Relaxed surfaces of InFe3N (Pm-3m)

Miller indices refer to the conventional cell with roughly a = 3.9 Å. A slab's termination, or an adsorbate's site, needn't be the most stable one. Unless it was free, the lattice is the bulk crystal's, which may come from another functional.

A (100) slab (6 Fe, 2 In and 2 N atoms, net moment 13.5 μB), relaxed in RPBE with the first 5 atoms held:
10
Lattice="3.9275 0 0 0 3.9275 0 0 0 20.2313" pbc="T T F"
N 1.964 1.964 5.842
Fe 1.964 0 5.978
Fe 0 1.964 5.978
In 0 0 7.884
Fe 1.964 1.964 7.884
N 1.964 1.964 9.831
Fe 1.964 0 9.9
Fe 0 1.964 9.9
Fe 1.964 1.964 11.688
In 0 0 12.166

A (100) slab with O added as an adsorbate (12 Fe, 4 In, 4 N and 1 O atoms, net moment 28 μB), relaxed in RPBE with the first 10 atoms held:
21
Lattice="3.9275 3.9275 0 -3.9275 3.9275 0 0 0 20.2313" pbc="T T F"
N -1.964 1.964 5.842
N 1.964 1.964 5.842
Fe 0 1.964 5.978
Fe -1.964 3.928 5.978
Fe 1.964 3.928 5.978
Fe 0 5.891 5.978
In 0 0 7.884
Fe -1.964 1.964 7.884
Fe 1.964 1.964 7.884
In 0 3.928 7.884
Fe 1.928 3.928 9.734
Fe -1.955 3.928 9.788
N -1.948 1.96 9.851
N -1.948 5.896 9.851
Fe 0.022 1.943 9.995
Fe 0.022 5.913 9.995
Fe 2.18 2.514 11.732
Fe 2.18 5.341 11.732
In -0.191 3.928 12.167
In -3.151 3.928 12.372
O 2.609 3.928 12.982

A (100) slab with O added as an adsorbate (12 Fe, 4 In, 4 N and 1 O atoms, net moment 28.1 μB), relaxed in RPBE with the first 10 atoms held:
21
Lattice="3.9275 3.9275 0 -3.9275 3.9275 0 0 0 20.2313" pbc="T T F"
N -1.964 1.964 5.842
N 1.964 1.964 5.842
Fe 0 1.964 5.978
Fe -1.964 3.928 5.978
Fe 1.964 3.928 5.978
Fe 0 5.891 5.978
In 0 0 7.884
Fe -1.964 1.964 7.884
Fe 1.964 1.964 7.884
In 0 3.928 7.884
Fe 0 1.964 9.732
N -1.96 1.964 9.845
N 1.961 1.964 9.845
Fe 0 5.891 9.792
Fe -1.964 3.927 10.011
Fe 1.964 3.928 10.011
Fe -1.451 1.964 11.72
Fe 1.453 1.964 11.719
In 0 4.353 12.317
In 0 7.429 12.317
O 0.001 1.964 12.976

A (100) slab with O added as an adsorbate (12 Fe, 4 In, 4 N and 1 O atoms, net moment 27.1 μB), relaxed in RPBE with the first 10 atoms held:
21
Lattice="3.9275 3.9275 0 -3.9275 3.9275 0 0 0 20.2313" pbc="T T F"
In 0 0 5.583
In 0 3.928 5.583
Fe -1.964 1.964 6.046
Fe 1.964 1.964 6.046
N -1.964 1.964 7.884
Fe 0 1.964 7.884
N 1.964 1.964 7.884
Fe -1.964 3.928 7.884
Fe 1.964 3.928 7.884
Fe 0 5.891 7.884
In 0 0 9.762
In 0 3.928 9.875
Fe -1.964 1.964 9.955
Fe 1.964 1.964 9.955
Fe 0 1.912 11.818
Fe -2.015 3.928 11.818
Fe 2.015 3.928 11.818
Fe 0 5.943 11.818
N -1.964 1.964 11.897
N 1.964 1.964 11.897
O 0 0 12.641

A (100) slab (12 Fe, 4 In and 4 N atoms, net moment 27.3 μB), relaxed in RPBE with the first 10 atoms held:
20
Lattice="3.9275 3.9275 0 -3.9275 3.9275 0 0 0 20.2313" pbc="T T F"
N -1.964 1.964 5.842
N 1.964 1.964 5.842
Fe 0 1.964 5.978
Fe -1.964 3.928 5.978
Fe 1.964 3.928 5.978
Fe 0 5.891 5.978
In 0 0 7.884
Fe -1.964 1.964 7.884
Fe 1.964 1.964 7.884
In 0 3.928 7.884
N -1.965 1.973 9.818
Fe 1.963 3.928 9.842
N -1.965 5.882 9.818
Fe -0.001 1.964 9.942
Fe -1.963 3.928 9.866
Fe -0.001 5.891 9.942
Fe 1.966 2.276 11.69
Fe 1.966 5.579 11.69
In -3.73 3.928 12.205
In -0.194 3.928 12.205

A (100) slab with CO added as an adsorbate (1 C, 12 Fe, 4 In, 4 N and 1 O atoms, net moment 26.2 μB), relaxed in RPBE with the first 10 atoms held:
22
Lattice="3.9275 3.9275 0 -3.9275 3.9275 0 0 0 20.2313" pbc="T T F"
N -1.964 1.964 5.842
N 1.964 1.964 5.842
Fe 0 1.964 5.978
Fe -1.964 3.928 5.978
Fe 1.964 3.928 5.978
Fe 0 5.891 5.978
In 0 0 7.884
Fe -1.964 1.964 7.884
Fe 1.964 1.964 7.884
In 0 3.928 7.884
N 1.944 1.984 9.767
N -1.971 1.971 9.898
Fe -0.028 1.963 9.907
Fe -1.96 3.92 9.91
Fe 1.964 3.955 9.907
Fe 0.008 5.888 9.91
Fe -1.803 5.73 11.622
Fe 1.94 5.915 11.886
In -0.019 0.018 12.068
In 0.095 3.832 12.091
C 1.97 5.882 13.685
O 1.985 5.867 14.854
